Relaxed structures from a DFT study of the fcc Rh(111) / MnP-type PtSi(010) junction

They can include metastable forms and reference structures, such as a clean host or a free molecule. Learned potentials proposed many of the starting structures, and made any amorphous part.

The stack (42 Pt, 79 Rh and 42 Si atoms), relaxed in r2SCAN under constraints:
163
Lattice="5.4957 0 0 0 18.2368 0 0 0 36" pbc="T T F"
Rh 0 1.409 6.5
Rh 2.748 1.409 6.5
Rh 1.374 3.688 6.5
Rh 4.122 3.688 6.5
Rh 0 5.968 6.5
Rh 2.748 5.968 6.5
Rh 1.374 8.247 6.5
Rh 4.122 8.247 6.5
Rh 0 10.527 6.5
Rh 2.748 10.527 6.5
Rh 1.374 12.807 6.5
Rh 4.122 12.807 6.5
Rh 0 15.086 6.5
Rh 2.748 15.086 6.5
Rh 1.374 17.366 6.5
Rh 4.122 17.366 6.5
Rh 1.374 0.671 8.693
Rh 4.122 0.671 8.693
Rh 0 2.951 8.693
Rh 2.748 2.951 8.693
Rh 1.374 5.23 8.693
Rh 4.122 5.23 8.693
Rh 0 7.51 8.693
Rh 2.748 7.51 8.693
Rh 1.374 9.789 8.693
Rh 4.122 9.789 8.693
Rh 0 12.069 8.693
Rh 2.748 12.069 8.693
Rh 1.374 14.349 8.693
Rh 4.122 14.349 8.693
Rh 0 16.628 8.693
Rh 2.748 16.628 8.693
Rh 2.743 9.048 10.849
Rh 4.124 11.339 10.849
Rh 5.485 18.181 10.847
Rh 1.37 2.219 10.868
Rh 4.112 2.222 10.866
Rh 2.736 4.498 10.864
Rh 5.487 4.485 10.871
Rh 1.363 6.777 10.852
Rh 4.123 6.77 10.855
Rh 5.495 9.06 10.852
Rh 1.387 11.335 10.857
Rh 0.006 13.607 10.859
Rh 2.757 13.617 10.861
Rh 1.372 15.885 10.868
Rh 4.132 15.89 10.869
Rh 2.746 18.169 10.865
Rh 0.001 6.023 13.041
Rh 2.725 6.05 13.014
Rh 1.347 8.342 13.043
Rh 4.138 8.341 13.037
Rh 0.028 10.621 13.043
Rh 1.353 17.42 13.012
Rh 4.125 17.423 13.048
Rh 2.733 1.478 13.065
Rh 5.479 1.499 13.052
Rh 1.365 3.754 13.103
Rh 4.087 3.753 13.075
Rh 2.759 10.592 13.057
Rh 1.358 12.854 13.06
Rh 4.148 12.87 13.062
Rh 0.002 15.111 13.093
Rh 2.774 15.162 13.073
Rh 2.804 12.139 15.108
Rh 1.329 0.718 15.189
Rh 4.124 0.727 15.193
Rh 1.385 5.34 15.205
Rh 4.049 5.362 15.204
Rh 2.745 7.658 15.162
Rh 4.221 9.894 15.209
Rh 1.447 14.37 15.233
Rh 5.494 16.655 15.222
Rh 5.44 7.575 15.288
Rh 2.707 16.691 15.277
Rh 5.424 3.06 15.417
Rh 1.369 9.946 15.441
Rh 2.674 2.993 15.472
Rh 4.179 14.35 15.598
Si 1.157 8.292 17.12
Si 3.054 10.53 17.062
Si 1.049 2.125 17.205
Si 3.859 4.059 17.175
Si 0.39 14.167 17.214
Si 3.911 16.189 17.168
Pt 5.162 11.799 17.304
Pt 2.772 0.352 17.517
Pt 0.004 5.9 17.521
Pt 2.762 6.449 17.535
Pt 0.024 18.063 17.542
Pt 2.45 12.906 17.567
Pt 2.616 9.039 19.027
Si 1.432 11.338 19.033
Si 4.433 1.154 19.139
Pt 2.678 2.853 19.102
Pt 5.423 3.46 19.136
Si 1.685 5.147 19.135
Si 4.398 7.278 19.093
Si 4.32 13.242 19.097
Pt 5.397 15.573 19.128
Pt 5.357 9.512 19.19
Si 1.679 17.309 19.158
Pt 2.646 15.1 19.275
Si 0.897 2.141 20.925
Si 3.642 4.208 20.901
Pt 5.376 5.894 20.94
Pt 2.628 6.562 20.936
Si 0.887 8.233 20.908
Si 3.591 10.278 20.877
Pt 2.583 12.603 20.892
Si 0.856 14.292 20.943
Pt 2.648 0.49 20.97
Pt 5.333 11.955 20.955
Si 3.632 16.398 20.969
Pt 5.397 18.023 20.967
Si 4.412 1.177 22.738
Pt 2.67 2.857 22.717
Pt 5.418 3.514 22.721
Si 1.659 5.198 22.726
Si 4.405 7.25 22.726
Pt 2.661 8.925 22.701
Pt 5.408 9.59 22.727
Si 1.656 11.269 22.719
Si 4.379 13.32 22.738
Pt 2.656 14.994 22.728
Pt 5.408 15.673 22.74
Si 1.661 17.346 22.74
Pt 2.611 0.481 24.528
Si 0.875 2.154 24.528
Si 3.623 4.202 24.528
Pt 5.359 5.875 24.528
Pt 2.611 6.56 24.528
Si 0.875 8.233 24.528
Si 3.623 10.281 24.528
Pt 5.359 11.954 24.528
Pt 2.611 12.639 24.528
Si 0.875 14.312 24.528
Si 3.623 16.36 24.528
Pt 5.359 18.033 24.528
Si 4.408 1.163 26.331
Pt 2.671 2.836 26.331
Pt 5.419 3.521 26.331
Si 1.66 5.194 26.331
Si 4.408 7.242 26.331
Pt 2.671 8.915 26.331
Pt 5.419 9.6 26.331
Si 1.66 11.273 26.331
Si 4.408 13.321 26.331
Pt 2.671 14.993 26.331
Pt 5.419 15.679 26.331
Si 1.66 17.352 26.331
Pt 2.611 0.481 28.135
Si 0.875 2.154 28.135
Si 3.623 4.202 28.135
Pt 5.359 5.875 28.135
Pt 2.611 6.56 28.135
Si 0.875 8.233 28.135
Si 3.623 10.281 28.135
Pt 5.359 11.954 28.135
Pt 2.611 12.639 28.135
Si 0.875 14.312 28.135
Si 3.623 16.36 28.135
Pt 5.359 18.033 28.135

The stack (44 Pt, 80 Rh and 44 Si atoms), relaxed in r2SCAN under constraints:
168
Lattice="5.4957 0 0 0 18.2368 0 0 0 36" pbc="T T F"
Rh 0 1.409 6.5
Rh 2.748 1.409 6.5
Rh 1.374 3.688 6.5
Rh 4.122 3.688 6.5
Rh 0 5.968 6.5
Rh 2.748 5.968 6.5
Rh 1.374 8.247 6.5
Rh 4.122 8.247 6.5
Rh 0 10.527 6.5
Rh 2.748 10.527 6.5
Rh 1.374 12.807 6.5
Rh 4.122 12.807 6.5
Rh 0 15.086 6.5
Rh 2.748 15.086 6.5
Rh 1.374 17.366 6.5
Rh 4.122 17.366 6.5
Rh 1.374 0.671 8.693
Rh 4.122 0.671 8.693
Rh 0 2.951 8.693
Rh 2.748 2.951 8.693
Rh 1.374 5.23 8.693
Rh 4.122 5.23 8.693
Rh 0 7.51 8.693
Rh 2.748 7.51 8.693
Rh 1.374 9.789 8.693
Rh 4.122 9.789 8.693
Rh 0 12.069 8.693
Rh 2.748 12.069 8.693
Rh 1.374 14.349 8.693
Rh 4.122 14.349 8.693
Rh 0 16.628 8.693
Rh 2.748 16.628 8.693
Rh 1.379 2.239 10.827
Rh 4.122 2.234 10.836
Rh 1.365 11.335 10.847
Rh 4.122 15.875 10.835
Rh 0.008 18.175 10.829
Rh 2.755 18.168 10.831
Rh 2.746 4.508 10.882
Rh 5.492 4.507 10.884
Rh 1.371 6.777 10.884
Rh 4.118 6.777 10.876
Rh 0.002 9.049 10.861
Rh 2.737 9.056 10.873
Rh 4.114 11.331 10.863
Rh 2.743 13.604 10.893
Rh 5.487 13.6 10.885
Rh 1.368 15.875 10.856
Rh 0.023 1.531 12.947
Rh 2.732 1.522 12.957
Rh 4.101 8.321 13.034
Rh 0.003 10.603 13.023
Rh 2.752 15.157 13.048
Rh 1.382 17.411 13.01
Rh 4.139 17.41 12.974
Rh 1.371 3.77 13.13
Rh 4.119 3.764 13.134
Rh 0.013 6.041 13.088
Rh 2.731 6.035 13.09
Rh 1.374 8.314 13.113
Rh 2.715 10.6 13.064
Rh 1.366 12.865 13.095
Rh 4.112 12.867 13.131
Rh 0 15.141 13.063
Rh 4.148 0.709 15.009
Rh 1.36 0.717 15.104
Rh 4.111 9.861 15.14
Rh 0.022 16.699 15.185
Rh 4.102 5.335 15.272
Rh 5.429 7.568 15.306
Rh 5.477 12.14 15.313
Rh 4.107 14.421 15.32
Rh 2.759 16.742 15.305
Rh 1.376 5.311 15.382
Rh 2.756 7.578 15.442
Rh 1.335 9.862 15.351
Rh 2.738 12.137 15.358
Rh 1.423 14.422 15.366
Rh 2.764 2.979 15.546
Rh 5.455 3.048 15.56
Si 2.867 0.914 16.868
Si 5.409 1.131 16.881
Si 2.861 10.15 17.129
Si 0.064 13.819 17.132
Si 1.261 7.806 17.22
Si 1.378 3.542 17.285
Si 3.977 4.133 17.283
Si 2.222 15.541 17.257
Pt 5.154 9.521 17.55
Pt 4.508 15.949 17.562
Pt 4.359 6.517 17.842
Pt 1.324 11.842 17.927
Pt 1.249 17.709 17.945
Pt 4.073 12.203 18.058
Pt 1.63 5.705 18.187
Pt 4.205 0.496 18.775
Pt 1.73 9.288 19.463
Pt 4.299 3.115 19.56
Si 2.432 13.055 19.626
Si 2.135 0.947 19.701
Si 5.256 5.235 19.656
Si 2.747 7.075 19.693
Si 5.308 10.957 19.678
Pt 1.592 15.336 19.731
Pt 1.542 3.237 19.756
Si 5.239 16.856 19.809
Pt 4.295 14.587 19.933
Pt 4.422 8.676 20.033
Si 0.296 1.956 21.384
Pt 1.57 5.703 21.437
Si 0.699 8.015 21.424
Si 3.287 3.994 21.482
Si 3.222 10.018 21.514
Pt 1.515 11.698 21.464
Si 0.55 13.991 21.485
Si 3.204 16.032 21.504
Pt 4.217 0.097 21.56
Pt 4.264 12.29 21.592
Pt 1.472 17.742 21.561
Pt 4.331 6.325 21.671
Pt 1.466 3.22 23.243
Si 2.471 0.882 23.287
Pt 4.207 2.567 23.294
Si 5.27 4.901 23.342
Si 2.487 6.977 23.33
Pt 1.509 9.329 23.279
Si 5.239 10.973 23.34
Si 2.486 13.021 23.31
Pt 1.467 15.371 23.313
Si 5.211 17.055 23.33
Pt 4.251 8.672 23.382
Pt 4.216 14.713 23.35
Pt 4.276 0.204 25.117
Si 0.517 1.877 25.117
Si 3.265 3.925 25.117
Pt 1.528 5.598 25.117
Pt 4.276 6.283 25.117
Si 0.517 7.956 25.117
Si 3.265 10.004 25.117
Pt 1.528 11.677 25.117
Pt 4.276 12.362 25.117
Si 0.517 14.035 25.117
Si 3.265 16.083 25.117
Pt 1.528 17.756 25.117
Si 2.48 0.886 26.92
Pt 4.216 2.558 26.92
Pt 1.468 3.244 26.92
Si 5.228 4.917 26.92
Si 2.48 6.965 26.92
Pt 4.216 8.637 26.92
Pt 1.468 9.323 26.92
Si 5.228 10.996 26.92
Si 2.48 13.043 26.92
Pt 4.216 14.716 26.92
Pt 1.468 15.402 26.92
Si 5.228 17.074 26.92
Pt 4.276 0.204 28.724
Si 0.517 1.877 28.724
Si 3.265 3.925 28.724
Pt 1.528 5.598 28.724
Pt 4.276 6.283 28.724
Si 0.517 7.956 28.724
Si 3.265 10.004 28.724
Pt 1.528 11.677 28.724
Pt 4.276 12.362 28.724
Si 0.517 14.035 28.724
Si 3.265 16.083 28.724
Pt 1.528 17.756 28.724

One of the parted halves (80 Rh atoms), relaxed in r2SCAN with the first 32 atoms held:
80
Lattice="5.4957 0 0 0 18.2368 0 0 0 36" pbc="T T F"
Rh 0 1.409 6.5
Rh 2.748 1.409 6.5
Rh 1.374 3.688 6.5
Rh 4.122 3.688 6.5
Rh 0 5.968 6.5
Rh 2.748 5.968 6.5
Rh 1.374 8.247 6.5
Rh 4.122 8.247 6.5
Rh 0 10.527 6.5
Rh 2.748 10.527 6.5
Rh 1.374 12.807 6.5
Rh 4.122 12.807 6.5
Rh 0 15.086 6.5
Rh 2.748 15.086 6.5
Rh 1.374 17.366 6.5
Rh 4.122 17.366 6.5
Rh 1.374 0.671 8.693
Rh 4.122 0.671 8.693
Rh 0 2.951 8.693
Rh 2.748 2.951 8.693
Rh 1.374 5.23 8.693
Rh 4.122 5.23 8.693
Rh 0 7.51 8.693
Rh 2.748 7.51 8.693
Rh 1.374 9.789 8.693
Rh 4.122 9.789 8.693
Rh 0 12.069 8.693
Rh 2.748 12.069 8.693
Rh 1.374 14.349 8.693
Rh 4.122 14.349 8.693
Rh 0 16.628 8.693
Rh 2.748 16.628 8.693
Rh 1.373 2.215 10.875
Rh 4.121 2.216 10.875
Rh 2.747 4.495 10.875
Rh 5.495 4.495 10.875
Rh 1.373 6.775 10.875
Rh 4.121 6.775 10.875
Rh 2.747 9.054 10.875
Rh 5.495 9.054 10.875
Rh 1.373 11.334 10.875
Rh 4.121 11.334 10.875
Rh 2.747 13.613 10.875
Rh 5.495 13.613 10.875
Rh 1.373 15.893 10.875
Rh 4.121 15.893 10.875
Rh 2.747 18.173 10.875
Rh 5.495 18.173 10.875
Rh 2.746 1.48 13.063
Rh 5.494 1.48 13.063
Rh 1.372 3.76 13.063
Rh 4.12 3.76 13.063
Rh 2.746 6.039 13.063
Rh 5.494 6.039 13.063
Rh 1.373 8.319 13.063
Rh 4.12 8.319 13.064
Rh 2.746 10.598 13.063
Rh 5.494 10.598 13.063
Rh 1.372 12.878 13.063
Rh 4.12 12.878 13.063
Rh 2.746 15.157 13.063
Rh 5.493 15.157 13.063
Rh 1.372 17.437 13.063
Rh 4.12 17.437 13.063
Rh 1.375 0.744 15.214
Rh 4.123 0.744 15.214
Rh 0.002 3.024 15.214
Rh 2.749 3.024 15.214
Rh 1.376 5.303 15.214
Rh 4.124 5.303 15.214
Rh 0.002 7.583 15.214
Rh 2.75 7.583 15.214
Rh 1.376 9.862 15.214
Rh 4.124 9.863 15.214
Rh 0.001 12.142 15.215
Rh 2.75 12.142 15.214
Rh 1.375 14.422 15.214
Rh 4.123 14.421 15.214
Rh 0.001 16.701 15.214
Rh 2.749 16.701 15.214

One of the parted halves (80 Rh atoms, net moment 13.3 μB), relaxed in r2SCAN with the first 32 atoms held:
80
Lattice="5.4957 0 0 0 18.2368 0 0 0 36" pbc="T T F"
Rh 0 1.409 6.5
Rh 2.748 1.409 6.5
Rh 1.374 3.688 6.5
Rh 4.122 3.688 6.5
Rh 0 5.968 6.5
Rh 2.748 5.968 6.5
Rh 1.374 8.247 6.5
Rh 4.122 8.247 6.5
Rh 0 10.527 6.5
Rh 2.748 10.527 6.5
Rh 1.374 12.807 6.5
Rh 4.122 12.807 6.5
Rh 0 15.086 6.5
Rh 2.748 15.086 6.5
Rh 1.374 17.366 6.5
Rh 4.122 17.366 6.5
Rh 1.374 0.671 8.693
Rh 4.122 0.671 8.693
Rh 0 2.951 8.693
Rh 2.748 2.951 8.693
Rh 1.374 5.23 8.693
Rh 4.122 5.23 8.693
Rh 0 7.51 8.693
Rh 2.748 7.51 8.693
Rh 1.374 9.789 8.693
Rh 4.122 9.789 8.693
Rh 0 12.069 8.693
Rh 2.748 12.069 8.693
Rh 1.374 14.349 8.693
Rh 4.122 14.349 8.693
Rh 0 16.628 8.693
Rh 2.748 16.628 8.693
Rh 1.373 2.215 10.876
Rh 4.121 2.214 10.876
Rh 2.747 4.494 10.876
Rh 5.495 4.494 10.876
Rh 1.373 6.774 10.876
Rh 4.121 6.774 10.876
Rh 2.747 9.053 10.876
Rh 5.495 9.053 10.876
Rh 1.373 11.333 10.876
Rh 4.121 11.333 10.876
Rh 2.747 13.613 10.876
Rh 5.495 13.613 10.876
Rh 1.373 15.892 10.876
Rh 4.121 15.892 10.876
Rh 2.747 18.172 10.876
Rh 5.495 18.172 10.876
Rh 2.746 1.479 13.063
Rh 5.493 1.479 13.063
Rh 1.371 3.758 13.063
Rh 4.119 3.758 13.063
Rh 2.745 6.038 13.063
Rh 5.493 6.038 13.063
Rh 1.371 8.318 13.063
Rh 4.119 8.318 13.063
Rh 2.745 10.597 13.063
Rh 5.493 10.597 13.063
Rh 1.372 12.877 13.063
Rh 4.12 12.877 13.063
Rh 2.746 15.157 13.063
Rh 5.493 15.157 13.063
Rh 1.372 17.436 13.063
Rh 4.12 17.436 13.063
Rh 1.373 0.744 15.216
Rh 4.121 0.744 15.216
Rh 2.747 3.023 15.216
Rh 5.495 3.023 15.216
Rh 1.373 5.303 15.216
Rh 4.121 5.303 15.215
Rh 2.747 7.582 15.215
Rh 5.495 7.583 15.215
Rh 1.373 9.862 15.215
Rh 4.121 9.862 15.215
Rh 0 12.142 15.215
Rh 2.747 12.142 15.215
Rh 1.373 14.421 15.215
Rh 4.121 14.421 15.215
Rh 0 16.701 15.215
Rh 2.748 16.701 15.215

One of the parted halves (42 Pt and 42 Si atoms), relaxed in r2SCAN with the first 36 atoms held:
84
Lattice="5.4957 0 0 0 18.2368 0 0 0 36" pbc="T T F"
Si 0.529 1.775 24.609
Pt 4.289 3.448 24.609
Pt 1.541 4.134 24.609
Si 3.277 5.806 24.609
Si 0.529 7.854 24.609
Pt 4.289 9.527 24.609
Pt 1.541 10.212 24.609
Si 3.277 11.885 24.609
Si 0.529 13.933 24.609
Pt 4.289 15.606 24.609
Pt 1.541 16.291 24.609
Si 3.277 17.964 24.609
Pt 1.481 0.409 26.413
Pt 4.229 1.094 26.413
Si 2.492 2.767 26.413
Si 5.24 4.815 26.413
Pt 1.481 6.488 26.413
Pt 4.229 7.173 26.413
Si 2.492 8.846 26.413
Si 5.24 10.894 26.413
Pt 1.481 12.567 26.413
Pt 4.229 13.252 26.413
Si 2.492 14.925 26.413
Si 5.24 16.973 26.413
Si 0.529 1.775 28.217
Pt 4.289 3.448 28.217
Pt 1.541 4.134 28.217
Si 3.277 5.806 28.217
Si 0.529 7.854 28.217
Pt 4.289 9.527 28.217
Pt 1.541 10.212 28.217
Si 3.277 11.885 28.217
Si 0.529 13.933 28.217
Pt 4.289 15.606 28.217
Pt 1.541 16.291 28.217
Si 3.277 17.964 28.217
Si 0.533 1.912 17.398
Si 3.28 5.67 17.394
Si 0.532 7.99 17.398
Si 3.278 11.748 17.397
Si 0.531 14.069 17.399
Si 3.278 17.825 17.396
Pt 4.218 3.471 17.645
Pt 1.472 4.108 17.647
Pt 4.217 9.549 17.648
Pt 4.217 15.628 17.65
Pt 1.47 10.186 17.651
Pt 1.47 16.267 17.65
Pt 1.494 0.471 19.207
Pt 4.243 1.033 19.194
Si 2.525 2.744 19.212
Si 5.272 4.838 19.208
Pt 1.493 6.547 19.204
Pt 4.242 7.111 19.198
Si 2.524 8.82 19.214
Si 5.271 10.916 19.212
Pt 1.493 12.626 19.204
Pt 4.242 13.189 19.2
Si 2.523 14.899 19.214
Si 5.272 16.997 19.212
Si 0.529 1.787 20.99
Pt 4.281 3.452 21.039
Pt 1.534 4.13 21.049
Si 3.277 5.796 20.986
Si 0.529 7.863 20.988
Pt 4.281 9.529 21.041
Pt 1.534 10.208 21.049
Si 3.276 11.874 20.987
Si 0.529 13.944 20.988
Pt 4.281 15.609 21.041
Pt 1.534 16.289 21.046
Si 3.278 17.955 20.984
Pt 1.496 0.425 22.803
Pt 4.245 1.077 22.798
Si 2.502 2.76 22.821
Si 5.249 4.82 22.819
Pt 1.496 6.505 22.803
Pt 4.245 7.155 22.8
Si 2.502 8.838 22.821
Si 5.249 10.899 22.819
Pt 1.496 12.584 22.803
Pt 4.245 13.235 22.8
Si 2.502 14.918 22.82
Si 5.249 16.978 22.819
